Relaxed structures from a DFT study of the Rh2Si-terminated MnP-type RhSi(101) / 7 atomic planes of Ta-terminated rock-salt TaN(111) / Rh2Si-terminated MnP-type RhSi(101) junction

They can include metastable forms and reference structures, such as a clean host or a free molecule. Learned potentials proposed many of the starting structures, and made any amorphous part.

The stack (36 N, 96 Rh, 96 Si and 48 Ta atoms), relaxed in r2SCAN under constraints:
276
Lattice="6.1923 0 0 0 16.6533 0 0 0 47" pbc="T T F"
Rh 2.435 0.896 6.5
Rh 5.531 0.896 6.5
Rh 0.886 5.085 6.519
Rh 3.983 5.085 6.519
Rh 2.435 9.223 6.5
Rh 5.531 9.223 6.5
Rh 0.886 13.412 6.519
Rh 3.983 13.412 6.519
Si 2.435 3.274 6.755
Si 5.531 3.274 6.755
Si 2.435 11.601 6.755
Si 5.531 11.601 6.755
Si 2.435 6.89 7.233
Si 5.531 6.89 7.233
Si 2.435 15.216 7.233
Si 5.531 15.216 7.233
Si 0.886 0.432 8.291
Si 3.983 0.432 8.291
Si 0.886 8.759 8.291
Si 3.983 8.759 8.291
Si 0.886 4.047 8.769
Si 3.983 4.047 8.769
Si 0.886 12.374 8.769
Si 3.983 12.374 8.769
Rh 2.435 2.237 9.005
Rh 5.531 2.237 9.005
Rh 0.886 6.425 9.024
Rh 3.983 6.425 9.024
Rh 2.435 10.563 9.005
Rh 5.531 10.563 9.005
Rh 0.886 14.752 9.024
Rh 3.983 14.752 9.024
Rh 0.886 0.347 10.725
Rh 3.983 0.347 10.725
Rh 2.435 4.485 10.706
Rh 5.531 4.485 10.706
Rh 0.886 8.674 10.725
Rh 3.983 8.674 10.725
Rh 2.435 12.812 10.706
Rh 5.531 12.812 10.706
Si 2.435 6.863 10.961
Si 5.531 6.863 10.961
Si 2.435 15.19 10.961
Si 5.531 15.19 10.961
Si 2.435 2.152 11.439
Si 5.531 2.152 11.439
Si 2.435 10.479 11.439
Si 5.531 10.479 11.439
Si 0.882 4.019 12.477
Si 3.978 4.016 12.485
Si 0.891 12.346 12.497
Si 3.987 12.349 12.487
Si 0.902 7.638 12.996
Si 3.999 7.64 12.994
Si 0.869 15.955 12.987
Si 3.966 15.955 12.989
Rh 0.868 1.671 13.218
Rh 3.958 1.672 13.216
Rh 2.435 5.833 13.203
Rh 5.525 5.828 13.199
Rh 0.909 10.011 13.227
Rh 4.001 10.013 13.227
Rh 5.533 14.147 13.211
Rh 2.433 14.152 13.216
Rh 0.822 3.939 14.886
Rh 3.914 3.918 14.898
Rh 2.498 8.079 14.938
Rh 5.601 8.073 14.923
Rh 0.956 12.258 14.934
Rh 4.048 12.28 14.92
Rh 2.371 16.395 14.939
Rh 5.457 16.388 14.923
Si 2.349 2.127 15.12
Si 5.462 2.121 15.11
Si 2.519 10.46 15.137
Si 5.603 10.456 15.128
Si 5.528 5.749 15.608
Si 2.426 5.76 15.609
Si 2.456 14.073 15.648
Si 5.546 14.066 15.64
Si 4.143 7.57 16.841
Si 0.744 15.894 16.808
Si 1.073 7.664 16.939
Si 3.816 15.981 16.886
Si 0.634 2.974 17.149
Si 3.747 2.88 17.156
Si 1.113 11.21 17.195
Si 4.214 11.306 17.168
Rh 2.103 1.089 17.432
Rh 5.38 1.071 17.412
Rh 0.918 5.303 17.393
Rh 4.002 5.261 17.399
Rh 2.771 9.419 17.424
Rh 5.677 9.411 17.414
Rh 0.886 13.598 17.478
Rh 3.983 13.639 17.482
Ta 5.011 3.613 19.335
Ta 2.794 6.632 19.257
Ta 5.889 6.635 19.265
Ta 2.192 15.113 19.264
Ta 5.286 15.114 19.285
Ta 1.912 3.647 19.368
Ta 2.816 11.927 19.365
Ta 5.923 11.916 19.351
Ta 3.624 1.048 19.525
Ta 1.222 9.342 19.549
Ta 0.512 1.047 19.625
Ta 4.33 9.324 19.65
N 2.918 13.785 20.636
N 6.032 13.79 20.647
N 0.344 2.816 20.74
N 3.462 2.79 20.709
N 1.414 5.8 20.677
N 4.505 5.826 20.702
N 2.832 8.263 20.671
N 5.978 8.256 20.684
N 1.982 0.129 20.789
N 5.042 0.146 20.806
N 1.279 11.277 20.776
N 4.382 11.313 20.768
Ta 3.036 4.645 21.704
Ta 6.123 4.67 21.682
Ta 2.856 10.213 21.821
Ta 5.932 10.206 21.812
Ta 0.31 15.648 21.864
Ta 3.406 15.642 21.857
Ta 1.362 13.163 21.998
Ta 4.464 13.165 21.991
Ta 1.955 2.043 22.137
Ta 5.003 2.037 22.144
Ta 1.396 7.555 22.081
Ta 4.468 7.552 22.076
N 2.963 6.424 23.12
N 6.073 6.442 23.116
N 2.867 12.028 23.133
N 5.962 12.036 23.136
N 0.372 0.903 23.178
N 3.461 0.855 23.16
N 1.583 4.035 23.156
N 4.681 4.07 23.15
N 1.258 9.599 23.246
N 4.366 9.635 23.265
N 1.865 15.071 23.269
N 4.964 15.077 23.273
Ta 2.81 8.438 24.237
Ta 0.124 2.943 24.274
Ta 3.268 2.935 24.289
Ta 5.87 8.427 24.252
Ta 0.284 13.937 24.402
Ta 3.375 13.938 24.41
Ta 1.314 11.445 24.542
Ta 1.904 0.239 24.606
Ta 4.988 0.225 24.594
Ta 1.428 5.841 24.578
Ta 4.529 5.865 24.556
Ta 4.411 11.451 24.556
N 2.979 4.825 25.642
N 1.23 7.625 25.634
N 2.768 10.279 25.6
N 5.831 10.293 25.616
N 0.364 15.808 25.63
N 3.453 15.775 25.639
N 1.823 2.206 25.677
N 4.984 2.187 25.696
N 6.069 4.828 25.654
N 4.299 7.644 25.66
N 1.809 13.307 25.751
N 4.924 13.313 25.765
Ta 3.532 1.134 26.721
Ta 0.453 1.099 26.831
Ta 1.107 9.363 26.777
Ta 4.19 9.353 26.868
Ta 2.729 6.764 27.029
Ta 5.835 6.756 27.007
Ta 1.918 15.168 27.037
Ta 5.027 15.158 27.024
Ta 2.547 11.966 27.106
Ta 5.638 11.964 27.132
Ta 2.174 3.688 27.208
Ta 5.259 3.691 27.216
Rh 3.862 13.429 28.909
Rh 0.773 13.477 28.915
Rh 2.2 1.003 28.975
Rh 5.084 0.983 28.965
Rh 0.785 5.096 28.963
Rh 3.9 5.136 28.96
Rh 2.462 9.336 28.983
Rh 5.731 9.32 28.969
Si 1.003 7.429 29.209
Si 4.089 7.514 29.193
Si 3.645 15.757 29.235
Si 0.557 15.868 29.203
Si 0.609 2.728 29.474
Si 4.027 11.085 29.501
Si 3.737 2.834 29.589
Si 0.907 11.173 29.571
Si 2.304 12.997 30.749
Si 5.397 12.991 30.739
Si 2.348 4.667 30.769
Si 5.454 4.654 30.769
Si 2.391 8.283 31.265
Si 5.502 8.28 31.257
Si 2.253 16.606 31.259
Si 5.335 16.599 31.252
Rh 5.475 10.668 31.449
Rh 2.256 2.338 31.469
Rh 5.365 2.329 31.452
Rh 0.842 6.466 31.486
Rh 3.943 6.487 31.473
Rh 2.388 10.674 31.462
Rh 0.707 14.805 31.458
Rh 3.806 14.779 31.473
Rh 0.752 0.398 33.161
Rh 3.854 0.397 33.16
Rh 2.33 4.583 33.182
Rh 5.421 4.577 33.178
Rh 0.793 8.733 33.162
Rh 3.894 8.733 33.164
Rh 2.317 12.912 33.176
Rh 5.418 12.909 33.171
Si 0.762 2.772 33.396
Si 3.856 2.771 33.396
Si 0.788 11.104 33.398
Si 3.884 11.105 33.395
Si 0.779 6.389 33.902
Si 3.876 6.391 33.894
Si 0.769 14.715 33.89
Si 3.866 14.713 33.901
Si 2.322 8.256 34.945
Si 5.419 8.256 34.945
Si 2.322 16.583 34.945
Si 5.419 16.583 34.945
Si 2.322 3.545 35.423
Si 5.419 3.545 35.423
Si 2.322 11.871 35.423
Si 5.419 11.871 35.423
Rh 0.774 1.734 35.659
Rh 3.87 1.734 35.659
Rh 2.322 5.923 35.678
Rh 5.419 5.923 35.678
Rh 0.774 10.06 35.659
Rh 3.87 10.06 35.659
Rh 2.322 14.249 35.678
Rh 5.419 14.249 35.678
Rh 0.774 3.983 37.36
Rh 3.87 3.983 37.36
Rh 2.322 8.171 37.379
Rh 5.419 8.171 37.379
Rh 0.774 12.309 37.36
Rh 3.87 12.309 37.36
Rh 2.322 16.498 37.379
Rh 5.419 16.498 37.379
Si 0.774 6.361 37.615
Si 3.87 6.361 37.615
Si 0.774 14.687 37.615
Si 3.87 14.687 37.615
Si 0.774 1.649 38.094
Si 3.87 1.649 38.094
Si 0.774 9.976 38.094
Si 3.87 9.976 38.094
Si 2.322 3.518 39.151
Si 5.419 3.518 39.151
Si 2.322 11.845 39.151
Si 5.419 11.845 39.151
Si 2.322 7.134 39.629
Si 5.419 7.134 39.629
Si 2.322 15.46 39.629
Si 5.419 15.46 39.629
Rh 2.322 1.185 39.884
Rh 5.419 1.185 39.884
Rh 0.774 5.323 39.865
Rh 3.87 5.323 39.865
Rh 2.322 9.512 39.884
Rh 5.419 9.512 39.884
Rh 0.774 13.649 39.865
Rh 3.87 13.649 39.865

One of the parted halves (36 N, 48 Rh, 48 Si and 48 Ta atoms), relaxed in r2SCAN with the first 48 atoms held:
180
Lattice="6.1923 0 0 0 16.6533 0 0 0 47" pbc="T T F"
Rh 2.435 0.896 6.5
Rh 5.531 0.896 6.5
Rh 0.886 5.085 6.519
Rh 3.983 5.085 6.519
Rh 2.435 9.223 6.5
Rh 5.531 9.223 6.5
Rh 0.886 13.412 6.519
Rh 3.983 13.412 6.519
Si 2.435 3.274 6.755
Si 5.531 3.274 6.755
Si 2.435 11.601 6.755
Si 5.531 11.601 6.755
Si 2.435 6.89 7.233
Si 5.531 6.89 7.233
Si 2.435 15.216 7.233
Si 5.531 15.216 7.233
Si 0.886 0.432 8.291
Si 3.983 0.432 8.291
Si 0.886 8.759 8.291
Si 3.983 8.759 8.291
Si 0.886 4.047 8.769
Si 3.983 4.047 8.769
Si 0.886 12.374 8.769
Si 3.983 12.374 8.769
Rh 2.435 2.237 9.005
Rh 5.531 2.237 9.005
Rh 0.886 6.425 9.024
Rh 3.983 6.425 9.024
Rh 2.435 10.563 9.005
Rh 5.531 10.563 9.005
Rh 0.886 14.752 9.024
Rh 3.983 14.752 9.024
Rh 0.886 0.347 10.725
Rh 3.983 0.347 10.725
Rh 2.435 4.485 10.706
Rh 5.531 4.485 10.706
Rh 0.886 8.674 10.725
Rh 3.983 8.674 10.725
Rh 2.435 12.812 10.706
Rh 5.531 12.812 10.706
Si 2.435 6.863 10.961
Si 5.531 6.863 10.961
Si 2.435 15.19 10.961
Si 5.531 15.19 10.961
Si 2.435 2.152 11.439
Si 5.531 2.152 11.439
Si 2.435 10.479 11.439
Si 5.531 10.479 11.439
Si 0.882 4.019 12.48
Si 3.977 4.016 12.487
Si 0.891 12.346 12.494
Si 3.987 12.348 12.486
Si 0.905 7.636 12.994
Si 4.001 7.639 12.993
Si 0.866 15.957 12.987
Si 3.963 15.957 12.988
Rh 0.866 1.674 13.22
Rh 3.955 1.674 13.218
Rh 2.436 5.831 13.206
Rh 5.525 5.828 13.202
Rh 0.911 10.009 13.225
Rh 4.004 10.011 13.226
Rh 5.531 14.149 13.21
Rh 2.432 14.154 13.215
Rh 0.817 3.939 14.893
Rh 3.909 3.918 14.904
Rh 2.507 8.079 14.939
Rh 5.609 8.075 14.927
Rh 0.963 12.257 14.926
Rh 4.055 12.273 14.916
Rh 2.36 16.401 14.941
Rh 5.445 16.394 14.922
Si 2.342 2.129 15.129
Si 5.454 2.124 15.118
Si 2.525 10.459 15.135
Si 5.613 10.457 15.128
Si 2.435 5.758 15.616
Si 5.532 5.752 15.609
Si 2.452 14.076 15.642
Si 5.541 14.068 15.632
Si 4.159 7.58 16.847
Si 0.723 15.897 16.802
Si 1.084 7.649 16.916
Si 3.794 15.977 16.88
Si 3.716 2.888 17.179
Si 0.608 2.976 17.167
Si 1.143 11.226 17.193
Si 4.243 11.295 17.173
Rh 2.066 1.09 17.443
Rh 5.339 1.073 17.421
Rh 0.92 5.303 17.397
Rh 4.018 5.268 17.396
Rh 2.779 9.421 17.425
Rh 5.74 9.414 17.418
Rh 0.878 13.599 17.457
Rh 3.978 13.631 17.459
Ta 2.844 6.628 19.28
Ta 5.938 6.634 19.286
Ta 2.131 15.104 19.258
Ta 5.23 15.099 19.273
Ta 4.931 3.639 19.389
Ta 1.852 3.672 19.409
Ta 2.88 11.926 19.387
Ta 5.989 11.919 19.384
Ta 3.566 1.037 19.536
Ta 0.443 1.036 19.643
Ta 1.285 9.334 19.58
Ta 4.39 9.326 19.645
N 2.968 13.794 20.588
N 6.065 13.784 20.602
N 0.267 2.817 20.744
N 3.372 2.765 20.733
N 1.431 5.814 20.687
N 4.521 5.839 20.707
N 2.917 8.269 20.697
N 6.048 8.265 20.706
N 1.903 0.112 20.783
N 4.962 0.124 20.799
N 1.36 11.291 20.786
N 4.455 11.314 20.781
Ta 3.052 4.673 21.719
Ta 6.134 4.697 21.707
Ta 2.932 10.232 21.844
Ta 6.016 10.232 21.836
Ta 0.209 15.645 21.882
Ta 3.307 15.649 21.877
Ta 1.411 13.212 21.985
Ta 4.502 13.213 21.981
Ta 1.831 2.055 22.142
Ta 1.494 7.623 22.097
Ta 4.575 7.625 22.092
Ta 4.91 2.048 22.151
N 0.231 0.841 23.113
N 3.323 0.834 23.117
N 3.051 6.435 23.096
N 6.151 6.452 23.103
N 2.971 12.066 23.135
N 6.068 12.07 23.135
N 1.529 4.068 23.174
N 4.636 4.072 23.179
N 1.382 9.619 23.268
N 4.484 9.635 23.281
N 1.77 15.099 23.309
N 4.864 15.099 23.312
Ta 0.037 2.942 24.332
Ta 3.139 2.944 24.329
Ta 2.955 8.47 24.355
Ta 6.045 8.47 24.362
Ta 0.187 13.999 24.414
Ta 3.281 13.998 24.416
Ta 1.724 0.326 24.62
Ta 4.825 0.323 24.62
Ta 1.557 5.87 24.582
Ta 4.65 5.874 24.58
Ta 1.436 11.443 24.595
Ta 4.532 11.447 24.597
N 0.012 4.72 25.598
N 3.107 4.713 25.591
N 2.993 10.259 25.616
N 6.089 10.265 25.622
N 0.163 15.816 25.634
N 3.256 15.817 25.631
N 1.59 2.343 25.749
N 1.426 7.856 25.744
N 4.685 2.339 25.754
N 4.52 7.858 25.751
N 1.704 13.397 25.807
N 4.802 13.4 25.807
Ta 0.096 1.264 26.792
Ta 3.19 1.277 26.798
Ta 3.03 6.819 26.794
Ta 6.129 6.806 26.787
Ta 0.036 12.311 26.823
Ta 3.132 12.319 26.829
Ta 1.581 4.118 26.955
Ta 4.674 4.123 26.953
Ta 1.505 9.647 26.975
Ta 4.598 9.649 26.976
Ta 1.644 15.229 26.975
Ta 4.735 15.228 26.974

One of the parted halves (48 Rh and 48 Si atoms), relaxed in r2SCAN with the first 48 atoms held:
96
Lattice="6.1923 0 0 0 16.6533 0 0 0 47" pbc="T T F"
Si 2.322 8.256 34.945
Si 5.419 8.256 34.945
Si 2.322 16.583 34.945
Si 5.419 16.583 34.945
Si 2.322 3.545 35.423
Si 5.419 3.545 35.423
Si 2.322 11.871 35.423
Si 5.419 11.871 35.423
Rh 0.774 1.734 35.659
Rh 3.87 1.734 35.659
Rh 2.322 5.923 35.678
Rh 5.419 5.923 35.678
Rh 0.774 10.06 35.659
Rh 3.87 10.06 35.659
Rh 2.322 14.249 35.678
Rh 5.419 14.249 35.678
Rh 0.774 3.983 37.36
Rh 3.87 3.983 37.36
Rh 2.322 8.171 37.379
Rh 5.419 8.171 37.379
Rh 0.774 12.309 37.36
Rh 3.87 12.309 37.36
Rh 2.322 16.498 37.379
Rh 5.419 16.498 37.379
Si 0.774 6.361 37.615
Si 3.87 6.361 37.615
Si 0.774 14.687 37.615
Si 3.87 14.687 37.615
Si 0.774 1.649 38.094
Si 3.87 1.649 38.094
Si 0.774 9.976 38.094
Si 3.87 9.976 38.094
Si 2.322 3.518 39.151
Si 5.419 3.518 39.151
Si 2.322 11.845 39.151
Si 5.419 11.845 39.151
Si 2.322 7.134 39.629
Si 5.419 7.134 39.629
Si 2.322 15.46 39.629
Si 5.419 15.46 39.629
Rh 2.322 1.185 39.884
Rh 5.419 1.185 39.884
Rh 0.774 5.323 39.865
Rh 3.87 5.323 39.865
Rh 2.322 9.512 39.884
Rh 5.419 9.512 39.884
Rh 0.774 13.649 39.865
Rh 3.87 13.649 39.865
Rh 0.774 5.057 29.041
Rh 3.871 5.058 29.042
Rh 0.776 13.384 29.042
Rh 3.871 13.384 29.042
Rh 2.321 0.926 29.057
Rh 5.418 0.927 29.057
Rh 2.32 9.255 29.057
Rh 5.418 9.252 29.057
Si 0.773 7.447 29.198
Si 3.869 7.447 29.196
Si 0.773 15.773 29.197
Si 3.869 15.773 29.196
Si 0.774 2.732 29.636
Si 3.87 2.731 29.636
Si 0.774 11.058 29.638
Si 3.87 11.058 29.636
Si 2.322 4.637 30.717
Si 5.419 4.637 30.717
Si 2.323 12.963 30.718
Si 5.419 12.963 30.717
Si 2.321 8.261 31.221
Si 5.418 8.261 31.222
Si 2.322 16.588 31.222
Si 5.418 16.588 31.221
Rh 2.322 2.322 31.496
Rh 5.42 2.323 31.496
Rh 0.773 6.462 31.468
Rh 3.868 6.464 31.467
Rh 2.325 10.65 31.496
Rh 5.419 10.649 31.496
Rh 0.773 14.79 31.468
Rh 3.868 14.789 31.467
Rh 0.775 0.387 33.164
Rh 3.87 0.386 33.164
Rh 2.322 4.583 33.17
Rh 5.419 4.584 33.17
Rh 0.775 8.713 33.164
Rh 3.871 8.713 33.164
Rh 2.323 12.91 33.17
Rh 5.419 12.91 33.17
Si 0.775 2.771 33.409
Si 3.871 2.771 33.409
Si 0.775 11.098 33.409
Si 3.871 11.098 33.409
Si 0.774 6.38 33.894
Si 3.87 6.38 33.894
Si 0.774 14.707 33.894
Si 3.87 14.707 33.894
